Relaxed structures: GaAs/In0.3125Al0.625Ga0.0625As0.8125P0.1875 on GaAs(001)

Each layer is strained to the substrate's lattice, and an alloy is one quasirandom cell.

Bulk In0.3125Al0.625Ga0.0625As0.8125P0.1875, strained in its (001) plane (10 Al, 13 As, 1 Ga, 5 In and 3 P atoms), relaxed in r2SCAN+rVV10:
32
Lattice="7.9917 0 0 0 7.9917 0 0 0 11.7031" pbc="T T T"
Al 7.984 4.01 0.635
Al 7.991 7.967 0.645
In 3.995 0.02 0.691
Al 4.003 3.98 0.678
As 1.996 3.913 2.078
As 5.996 3.91 2.079
As 1.874 0.077 2.17
As 6.116 0.076 2.17
Al 1.98 2.008 3.63
Al 6.016 2.013 3.624
In 1.951 5.975 3.677
In 6.044 5.967 3.667
As 4.005 1.895 5.048
As 7.989 2.105 5.065
P 7.988 5.897 5.247
As 4.005 6.097 5.232
In 7.956 0.007 6.632
Al 7.987 4.004 6.598
Ga 4.04 0.033 6.689
In 3.996 3.957 6.652
As 1.87 4.001 8.136
As 6.118 3.999 8.14
As 2.076 0.003 8.157
P 5.921 0.003 8.156
Al 1.971 2.013 9.523
Al 6.015 1.968 9.485
Al 6.045 6.027 9.528
Al 1.94 5.985 9.567
As 4.004 2.103 10.85
As 7.98 1.974 10.942
As 4.002 5.897 10.888
P 7.98 6.008 10.972

A superlattice of the two layers (15 Al, 44 As, 25 Ga, 8 In and 4 P atoms), relaxed in r2SCAN:
96
Lattice="7.9917 0 0 0 7.9917 0 0 0 34.5093" pbc="T T T"
Ga 3.993 0.052 0.703
Ga 3.994 3.95 0.725
Ga 0 4.002 0.73
Ga 0.001 7.99 0.689
As 1.994 0.023 2.115
As 5.997 0.023 2.111
As 1.998 3.975 2.135
As 5.992 3.975 2.134
Ga 2.002 5.998 3.513
Ga 5.989 5.999 3.512
Ga 1.99 1.995 3.554
Ga 6.001 1.994 3.553
As 3.996 1.996 4.949
As -0.001 5.997 4.928
As 3.996 5.997 4.933
As -0.001 1.997 4.965
Ga 3.996 3.999 6.35
Ga 0 4.004 6.357
Ga 0 7.985 6.358
Ga 3.996 7.989 6.351
As 2.001 3.998 7.766
As 5.991 3.998 7.766
As 2.002 7.99 7.763
As 5.99 7.99 7.763
Ga 2.002 1.995 9.176
Ga 5.991 1.995 9.175
Ga 2.003 5.997 9.174
Ga 5.99 5.997 9.174
As 0 1.987 10.582
As 3.997 1.994 10.598
As 0 6.003 10.573
As 3.997 5.996 10.59
Ga 0 4.001 11.963
Ga 3.997 4.001 12.001
Ga 0 7.985 12.005
Ga 3.997 7.985 12.014
As 1.979 4.006 13.385
As 6.014 4.005 13.386
As 1.995 7.978 13.423
As 5.999 7.979 13.427
Ga 1.984 2.012 14.79
Ga 6.012 2.014 14.794
Ga 1.98 5.975 14.837
Ga 6.015 5.973 14.84
As 0.004 2.005 16.229
As 3.996 2.083 16.155
As 3.996 5.903 16.215
As 0.004 5.979 16.306
Al 0.002 0.031 17.666
In 3.997 0.021 17.715
Al 0.008 3.956 17.707
Al 3.993 3.965 17.68
As 2.016 3.896 19.12
As 5.981 3.891 19.098
As 1.877 0.089 19.192
As 6.119 0.087 19.189
Al 1.992 2.001 20.669
Al 6.007 2.01 20.654
In 1.951 5.977 20.689
In 6.046 5.963 20.669
As 4.007 1.892 22.083
As 7.988 2.107 22.082
As 4.008 6.099 22.238
P 7.985 5.896 22.254
In 7.957 0.005 23.64
Al 7.986 4.008 23.61
Ga 4.043 0.026 23.706
In 3.996 3.964 23.668
As 1.868 4.004 25.146
As 2.076 0.002 25.165
P 5.923 0.002 25.164
As 6.119 4.001 25.15
Al 1.971 2.013 26.527
Al 6.014 1.967 26.487
Al 6.044 6.03 26.533
Al 1.939 5.988 26.573
As 7.978 1.967 27.939
As 4.004 2.107 27.851
As 4.003 5.896 27.889
P 7.977 6.02 27.97
Al 7.978 4.014 29.308
In 3.992 0.021 29.387
Al 4.005 3.983 29.383
Al 7.988 7.969 29.359
As 1.974 3.917 30.747
As 6.015 3.918 30.769
As 1.882 0.075 30.873
As 6.103 0.076 30.875
Al 1.965 2.028 32.302
Al 6.024 2.024 32.311
In 1.941 5.958 32.363
In 6.049 5.965 32.372
As 3.992 2.012 33.708
As 0.001 2.025 33.771
As 3.993 5.986 33.92
P 0.001 5.977 33.96
